Relaxed surfaces of NiAs2 (Pa-3)

Miller indices refer to the conventional cell with roughly a = 5.7 Å. A slab's termination, or an adsorbate's site, needn't be the most stable one. Unless it was free, the lattice is the bulk crystal's, which may come from another functional.

A (100) slab (16 As and 8 Ni atoms), relaxed in LDA:
24
Lattice="5.6594 0 0 0 5.6594 0 0 0 23.8723" pbc="T T F"
As 1.995 1.817 7.264
As 0.835 4.647 7.264
Ni 0.007 2.681 7.932
Ni 2.823 5.51 7.932
As 4.945 0.571 8.32
As 3.544 3.401 8.32
As 2.08 0.936 9.879
As 0.749 3.766 9.879
Ni 5.633 0.18 10.554
Ni 2.856 3.009 10.554
As 4.963 2.308 11.183
As 3.527 5.137 11.183
As 2.133 2.308 12.689
As 0.697 5.137 12.689
Ni 2.803 0.18 13.318
Ni 0.027 3.009 13.318
As 4.91 0.936 13.993
As 3.579 3.766 13.993
As 2.115 0.571 15.552
As 0.714 3.401 15.552
Ni 2.836 2.681 15.94
Ni 5.653 5.51 15.94
As 4.824 1.817 16.608
As 3.665 4.647 16.608

A (210) slab (40 As and 20 Ni atoms), relaxed in LDA:
60
Lattice="5.6594 0 0 0 12.6549 0 0 0 26.6349" pbc="T T F"
As 5.345 9.811 7.809
As 3.165 3.354 7.935
As 1.426 11.851 7.931
As 3.849 6.681 8.038
As 3.893 0.225 8.297
As 0.066 2.802 8.328
Ni 0.209 7.651 8.372
As 0.909 5.335 8.476
Ni 3.304 10.625 8.538
As 2.334 8.549 8.571
Ni 1.975 1.588 8.929
Ni 2.976 5.078 9.49
Ni 5.539 11.317 9.618
As 5.132 4.787 10.372
As 4.989 7.91 10.498
As 3.746 1.439 10.555
Ni 0.124 2.535 10.666
As 3.566 11.002 10.713
Ni 2.87 8.853 10.846
As 0.898 0.294 10.944
As 2.269 3.404 10.95
As 2.204 6.626 11.09
As 0.724 9.789 11.169
Ni 0.096 6.338 12.051
Ni 2.913 12.624 12.132
As 5.086 2.858 12.896
As 3.626 6.005 12.965
As 5.099 12.36 12.976
As 3.648 9.206 13.082
Ni 2.941 3.766 13.244
Ni 0.112 10.154 13.391
As 0.818 4.714 13.553
As 2.27 1.56 13.659
As 0.797 7.915 13.669
As 2.256 11.062 13.739
Ni 0.083 1.296 14.503
Ni 2.926 7.582 14.584
As 3.553 4.131 15.466
As 5.033 7.294 15.545
As 3.727 0.972 15.691
As 5.098 10.517 15.684
Ni 0.041 5.068 15.789
As 0.736 2.918 15.922
Ni 2.954 11.386 15.969
As 2.159 6.011 16.136
As 0.916 12.481 16.08
As 2.303 9.133 16.263
Ni 2.709 2.604 17.017
Ni 0.147 8.842 17.145
Ni 4.804 12.333 17.706
Ni 0.474 3.295 18.097
As 5.164 5.372 18.064
As 3.738 8.586 18.159
As 1.063 1.041 18.338
Ni 3.039 6.269 18.263
As 2.895 11.119 18.307
As 1.019 7.239 18.596
As 4.256 2.07 18.704
As 0.335 10.566 18.699
As 2.515 4.109 18.826

A (111) slab (32 As and 16 Ni atoms), relaxed in LDA:
48
Lattice="8.0036 0 0 4.0018 6.9314 0 0 0 26.2397" pbc="T T F"
As 4.145 0.112 7.332
As 2.027 3.286 7.332
As 5.834 3.533 7.332
As 0 0 7.703
Ni 4.002 2.31 8.233
Ni 7.965 2.338 8.194
Ni 10 5.729 8.194
Ni 6.046 5.796 8.194
As 8.004 4.621 8.629
As 2.981 0.59 9.502
As 6.002 2.286 9.502
As 3.022 4.055 9.502
As 8.932 1.72 10.202
As 5.027 5.267 10.202
As 10.052 6.876 10.202
As 8.004 4.621 11.09
Ni 0 0 11.488
Ni 9.985 3.443 11.48
Ni 5.992 3.494 11.48
Ni 8.033 6.926 11.48
As 4.002 2.31 11.903
As 7.011 1.743 12.719
As 10.992 5.2 12.719
As 6.008 6.92 12.719
As 8.996 2.878 13.521
As 5.998 4.633 13.521
As 9.017 6.352 13.521
As 4.002 2.31 14.337
Ni 2.011 1.127 14.76
Ni 6.022 1.178 14.76
Ni 3.972 4.626 14.76
Ni 8.004 4.621 14.752
As 0 0 15.15
As 7.075 2.901 16.038
As 9.957 4.676 16.038
As 6.979 6.285 16.038
As 4.981 0.566 16.738
As 2.001 2.335 16.738
As 5.023 4.031 16.738
As 0 0 17.611
Ni 4.002 2.31 18.007
Ni 8.042 2.283 18.046
Ni 5.959 5.757 18.046
Ni 10.009 5.823 18.046
As 8.004 4.621 18.537
As 2.17 1.088 18.908
As 5.977 1.335 18.908
As 3.859 4.508 18.908

A (221) slab (48 As and 24 Ni atoms), relaxed in LDA with the first 28 atoms held:
72
Lattice="8.0036 0 0 4.0018 12.0055 0 0 0 25.065" pbc="T T F"
As 3.01 6.008 10.529
As 10.005 9.012 10.521
Ni 2.001 0.667 10.763
Ni 6.003 0.667 10.763
As 6.003 4.327 11.005
As 4.994 7.331 10.997
As 2.993 2.673 11.472
As 8.004 11.675 11.48
Ni 4.002 9.338 11.706
Ni 8.004 9.338 11.706
As 9.012 3.996 11.94
As 8.004 7 11.932
As 6.003 2.343 12.408
As 11.013 11.344 12.416
Ni 2.001 6.003 12.649
Ni 6.003 6.003 12.649
As 0.992 0.661 12.883
As 6.003 9.663 12.891
As 4.002 5.005 13.367
As 2.993 8.009 13.359
Ni 4.002 2.668 13.593
Ni 8.004 2.668 13.593
As 4.002 0.331 13.819
As 9.012 9.332 13.827
As 7.011 4.674 14.302
As 6.003 7.678 14.294
Ni 6.003 11.338 14.536
Ni 10.005 11.338 14.536
As 0.538 0.098 7.071
As 2.861 5.985 7.117
As 9.549 9.092 7.416
As 7.039 3.246 7.723
As 4.195 8.079 7.889
Ni 3.637 10.298 8.043
Ni 7.925 10.587 8.078
Ni 1.058 2.021 8.2
As 5.092 5.271 8.194
Ni 6.839 0.977 8.321
As 2.854 0.571 8.568
As 2.103 3.986 8.586
Ni 10.1 7.358 8.868
Ni 6.028 7.216 8.961
As 4.888 2.012 9.093
As 9.822 11.065 9.155
As 8.078 6.311 9.487
As 6.951 9.212 9.586
Ni 4.034 4.005 9.849
Ni 8.032 3.985 9.782
As 4.982 10.587 9.986
As 8.01 1.684 10.199
As 9.01 5.971 14.664
As 1.961 2.999 14.867
As 7.051 1.323 15.204
Ni 8.019 7.938 15.409
As 3.973 10.377 15.409
Ni 4.06 8.022 15.534
As 5.098 2.717 15.607
As 4.088 5.729 15.721
As 7.088 9.917 16.132
As 2.017 0.959 16.266
Ni 6 4.686 16.421
Ni 2.029 4.833 16.403
As 9.996 7.481 16.599
As 9.069 11.543 16.711
As 6.937 6.691 17.09
Ni 8.03 1.416 17.229
Ni 4.011 1.523 17.167
As 7.991 3.742 17.29
As 5.275 8.721 17.418
As 3.843 3.799 17.622
As 11.429 11.276 17.675
As 8.956 5.742 18.343
